Relaxed structures: I41/amd MoB(001) on I-4 ZnIn2Te4(100)

8 cells of MoB(001) on 1 of ZnIn2Te4(100), with [010] along [010]; the film is strained by −0.6% and −1.2% in the plane and +0.9% along its normal. The learned potential PET-MAD placed the film on the substrate, for up to three pairs of terminations. DFT then relaxed up to 6 Å on each side of the interface, with the rest of the substrate held and the rest of the film rigid, and the same atoms of each slab alone.

The interface (48 B, 16 In, 48 Mo, 32 Te and 8 Zn atoms), relaxed in r2SCAN+rVV10:
152
Lattice="6.1529 0 0 0 12.3832 0 0 0 50.4" pbc="T T F"
Te 4.676 10.902 6.7
Te 1.627 7.568 6.766
In 0.036 9.179 8.27
Zn 2.68 6.663 8.859
In 3.502 11.873 8.914
Te 1.449 4.566 9.848
Te 4.843 1.67 9.978
Te 4.487 7.923 10.209
Te 1.483 10.669 10.305
Zn 0.001 0.03 11.642
In 3.058 3.113 11.637
In 6.142 6.186 11.641
Te 4.524 10.746 12.943
Te 1.766 7.829 13.08
Te 1.31 1.637 13.262
Te 4.705 4.555 13.399
In 3.076 0 14.709
Zn 3.076 6.192 14.709
In 0 9.287 14.709
Te 1.447 4.555 16.02
Te 4.843 1.637 16.157
Te 4.387 7.829 16.338
Te 1.629 10.746 16.475
Zn 0 0 17.786
In 3.076 3.096 17.786
In 0 6.192 17.786
Te 4.524 10.746 19.096
Te 1.766 7.829 19.233
Te 1.31 1.637 19.415
Te 4.705 4.555 19.552
In 3.076 0 20.862
Zn 3.076 6.192 20.862
In 0 9.287 20.862
Te 1.447 4.555 22.172
Te 4.843 1.637 22.309
Te 4.387 7.829 22.491
Te 1.629 10.746 22.628
Zn 0 0 23.938
In 3.076 3.096 23.938
In 0 6.192 23.938
Te 4.524 10.746 25.249
Te 1.766 7.829 25.386
Te 1.31 1.637 25.568
Te 4.705 4.555 25.705
Zn 3.009 6.205 26.993
In 6.093 9.212 26.973
In 3.12 0.033 27.05
Te 1.875 4.326 28.355
Te 4.577 7.564 28.636
Te 5.019 1.291 28.728
Te 1.393 10.812 28.736
In 3.906 3.674 30.268
In 3.35 9.424 30.356
Te 0.356 5.372 30.687
Te 2.006 1.117 30.786
Zn 4.511 12.069 30.777
B 2.206 2.51 32.616
B 2.209 8.655 32.578
B 5.279 2.495 32.66
B 2.242 5.563 32.693
B 5.259 5.583 32.731
B 5.304 8.659 32.675
B 2.19 11.746 32.708
B 5.319 11.773 32.717
Mo 3.768 10.226 32.938
Mo 0.685 7.106 32.98
Mo 0.652 0.944 33.111
Mo 3.724 0.939 33.108
Mo 0.672 4.042 33.086
Mo 3.754 4.014 33.05
Mo 3.747 7.125 33.108
Mo 0.686 10.204 33.104
Mo 2.215 8.675 34.915
Mo 5.286 8.677 34.949
Mo 2.209 2.487 34.963
Mo 5.278 2.485 34.982
Mo 2.206 5.577 34.982
Mo 5.296 5.571 34.969
Mo 2.214 11.757 34.98
Mo 5.277 11.755 34.966
B 0.663 0.926 35.647
B 0.673 7.132 35.627
B 3.751 7.123 35.63
B 0.673 10.218 35.638
B 3.748 10.211 35.648
B 3.747 0.932 35.652
B 0.674 4.026 35.66
B 3.747 4.034 35.658
B 0.673 2.477 36.694
B 3.742 2.482 36.695
B 0.674 5.582 36.696
B 3.748 5.578 36.696
B 0.678 8.668 36.667
B 3.747 8.67 36.671
B 0.669 11.764 36.693
B 3.747 11.761 36.699
Mo 2.208 0.932 37.413
Mo 5.284 0.929 37.416
Mo 2.21 4.025 37.421
Mo 5.287 4.028 37.416
Mo 2.212 7.135 37.407
Mo 5.288 7.13 37.409
Mo 2.209 10.208 37.412
Mo 5.29 10.212 37.413
Mo 0.673 2.481 39.197
Mo 3.749 2.481 39.197
Mo 0.673 5.576 39.197
Mo 3.749 5.576 39.197
Mo 0.673 8.672 39.197
Mo 3.749 8.672 39.197
Mo 0.673 11.768 39.197
Mo 3.749 11.768 39.197
B 2.21 0.931 39.907
B 5.287 0.931 39.907
B 2.21 4.027 39.907
B 5.287 4.027 39.907
B 2.21 7.123 39.907
B 5.287 7.123 39.907
B 2.21 10.219 39.907
B 5.287 10.219 39.907
B 0.672 0.93 40.974
B 3.748 0.93 40.974
B 0.672 4.026 40.974
B 3.748 4.026 40.974
B 0.672 7.122 40.974
B 3.748 7.122 40.974
B 0.672 10.218 40.974
B 3.748 10.218 40.974
Mo 2.211 2.479 41.62
Mo 5.287 2.479 41.62
Mo 2.211 5.574 41.62
Mo 5.287 5.574 41.62
Mo 2.211 8.67 41.62
Mo 5.287 8.67 41.62
Mo 2.211 11.766 41.62
Mo 5.287 11.766 41.62
Mo 0.673 0.933 43.532
Mo 3.75 0.933 43.532
Mo 0.673 4.029 43.532
Mo 3.75 4.029 43.532
Mo 0.673 7.125 43.532
Mo 3.75 7.125 43.532
Mo 0.673 10.22 43.532
Mo 3.75 10.22 43.532
B 2.212 2.483 43.865
B 5.289 2.483 43.865
B 2.212 5.579 43.865
B 5.289 5.579 43.865
B 2.212 8.675 43.865
B 5.289 8.675 43.865
B 2.212 11.771 43.865
B 5.289 11.771 43.865

The strained slab of I41/amd MoB(001) alone (48 B and 48 Mo atoms), relaxed in r2SCAN+rVV10:
96
Lattice="6.1529 0 0 0 12.3832 0 0 0 25.6" pbc="T T F"
B 2.203 3.043 7.187
B 5.279 3.043 7.187
B 2.203 6.138 7.187
B 5.279 6.138 7.187
B 2.203 9.234 7.187
B 5.279 9.234 7.187
B 2.203 12.33 7.187
B 5.279 12.33 7.187
Mo 0.665 1.495 7.597
Mo 3.741 1.495 7.597
Mo 0.665 4.59 7.597
Mo 3.741 4.591 7.597
Mo 0.665 7.686 7.597
Mo 3.741 7.686 7.597
Mo 0.665 10.782 7.597
Mo 3.741 10.782 7.597
Mo 2.203 3.043 9.457
Mo 5.279 3.043 9.457
Mo 2.203 6.138 9.457
Mo 5.279 6.138 9.457
Mo 2.203 9.234 9.457
Mo 5.279 9.234 9.457
Mo 2.203 12.33 9.457
Mo 5.279 12.33 9.457
B 0.665 1.495 10.139
B 3.741 1.495 10.139
B 0.665 4.591 10.139
B 3.741 4.591 10.139
B 0.665 7.686 10.139
B 3.741 7.686 10.139
B 0.665 10.782 10.139
B 3.741 10.782 10.139
B 0.665 3.043 11.191
B 3.741 3.043 11.191
B 0.665 6.138 11.191
B 3.741 6.138 11.191
B 0.665 9.234 11.191
B 3.741 9.234 11.191
B 0.665 12.33 11.191
B 3.741 12.33 11.191
Mo 2.203 1.495 11.902
Mo 5.279 1.495 11.902
Mo 2.203 4.59 11.902
Mo 5.279 4.591 11.902
Mo 2.203 7.686 11.902
Mo 5.279 7.686 11.902
Mo 2.203 10.782 11.902
Mo 5.279 10.782 11.902
Mo 0.665 3.043 13.697
Mo 3.741 3.043 13.697
Mo 0.665 6.139 13.697
Mo 3.741 6.139 13.697
Mo 0.665 9.234 13.697
Mo 3.741 9.234 13.697
Mo 0.665 12.33 13.697
Mo 3.741 12.33 13.697
B 2.202 1.494 14.407
B 5.279 1.494 14.407
B 2.202 4.589 14.407
B 5.279 4.589 14.407
B 2.202 7.685 14.407
B 5.279 7.685 14.407
B 2.202 10.781 14.407
B 5.279 10.781 14.407
B 0.664 1.492 15.473
B 3.74 1.492 15.473
B 0.664 4.588 15.473
B 3.74 4.588 15.473
B 0.664 7.684 15.473
B 3.74 7.684 15.473
B 0.664 10.78 15.473
B 3.74 10.78 15.473
Mo 2.203 3.041 16.119
Mo 5.279 3.041 16.119
Mo 2.203 6.137 16.119
Mo 5.279 6.137 16.119
Mo 2.203 9.232 16.119
Mo 5.279 9.232 16.119
Mo 2.203 12.328 16.119
Mo 5.279 12.328 16.119
Mo 0.665 1.495 18.032
Mo 3.742 1.495 18.032
Mo 0.665 4.591 18.032
Mo 3.742 4.591 18.032
Mo 0.665 7.687 18.032
Mo 3.742 7.687 18.032
Mo 0.665 10.783 18.032
Mo 3.742 10.783 18.032
B 2.204 3.046 18.365
B 5.281 3.046 18.365
B 2.204 6.141 18.365
B 5.281 6.141 18.365
B 2.204 9.237 18.365
B 5.281 9.237 18.365
B 2.204 12.333 18.365
B 5.281 12.333 18.365
